Relaxed crystal structures

Ga2SiS (I-42d), relaxed in HSE06:
{"group": "I-42d", "cell": {"a": 5.554, "c": 11.265}, "sites": [["Ga", "8d", 0.2395, 0.25, 0.125], ["Si", "4a", 0, 0, 0], ["S", "4b", 0, 0, 0.5]]}

Sc2SiS (Cmcm), relaxed in HSE06:
{"group": "Cmcm", "cell": {"a": 3.792, "b": 20.336, "c": 3.685}, "sites": [["Sc", "4c", 0, 0.0665, 0.25], ["Sc", "4c", 0, 0.324, 0.25], ["Si", "4c", 0, 0.4583, 0.25], ["S", "4c", 0, 0.1925, 0.25]]}

Sc2SiS (I41/amd), relaxed in HSE06:
{"group": "I4_1/amd", "origin": 1, "cell": {"a": 5.344, "c": 10.688}, "sites": [["Sc", "8e", 0, 0, 0.2508], ["Si", "4a", 0, 0, 0], ["S", "4b", 0, 0, 0.5]]}

AlSiS (R-3m), relaxed in HSE06:
{"group": "R-3m", "cell": {"a": 3.699, "c": 35.059}, "sites": [["Al", "6c", 0, 0, 0.2482], ["Si", "6c", 0, 0, 0.1789], ["S", "6c", 0, 0, 0.3909]]}

Ag2MgSiS4 (I-42m), relaxed in HSE06:
{"group": "I-42m", "cell": {"a": 5.479, "c": 11.66}, "sites": [["Ag", "4d", 0, 0.5, 0.25], ["Mg", "2a", 0, 0, 0], ["Si", "2b", 0, 0, 0.5], ["S", "8i", 0.2232, 0.2232, 0.3924]]}

CuInSiS4 (I-4), relaxed in HSE06:
{"group": "I-4", "cell": {"a": 5.638, "c": 9.754}, "sites": [["Cu", "2a", 0, 0, 0], ["In", "2b", 0, 0, 0.5], ["Si", "2c", 0, 0.5, 0.25], ["S", "8g", 0.2178, 0.2606, 0.1375]]}

InSiS3 (P-31m), relaxed in HSE06:
{"group": "P-31m", "cell": {"a": 6.219, "c": 7.57}, "sites": [["In", "2c", "1/3", "2/3", 0], ["Si", "2e", 0, 0, 0.1484], ["S", "6k", 0.3319, 0, 0.2209]]}

Ag2MgSiS4 (Pc), relaxed in HSE06:
{"group": "Pn", "cell": {"a": 6.521, "b": 6.755, "c": 7.966, "beta": 90.27}, "sites": [["Ag", "2a", 0, 0.8518, 0], ["Ag", "2a", 0.0125, 0.3211, 0.2506], ["Mg", "2a", 0.0018, 0.3172, 0.7421], ["Si", "2a", 0.4988, 0.182, -0.0039], ["S", "2a", 0.3931, 0.8834, 0.0024], ["S", "2a", 0.3251, 0.8067, 0.4892], ["S", "2a", 0.4001, 0.3321, 0.2176], ["S", "2a", 0.3784, 0.3189, 0.7756]]}

GaSiS (R-3m), relaxed in HSE06:
{"group": "R-3m", "cell": {"a": 3.714, "c": 34.793}, "sites": [["Ga", "6c", 0, 0, 0.2478], ["Si", "6c", 0, 0, 0.1787], ["S", "6c", 0, 0, 0.3901]]}
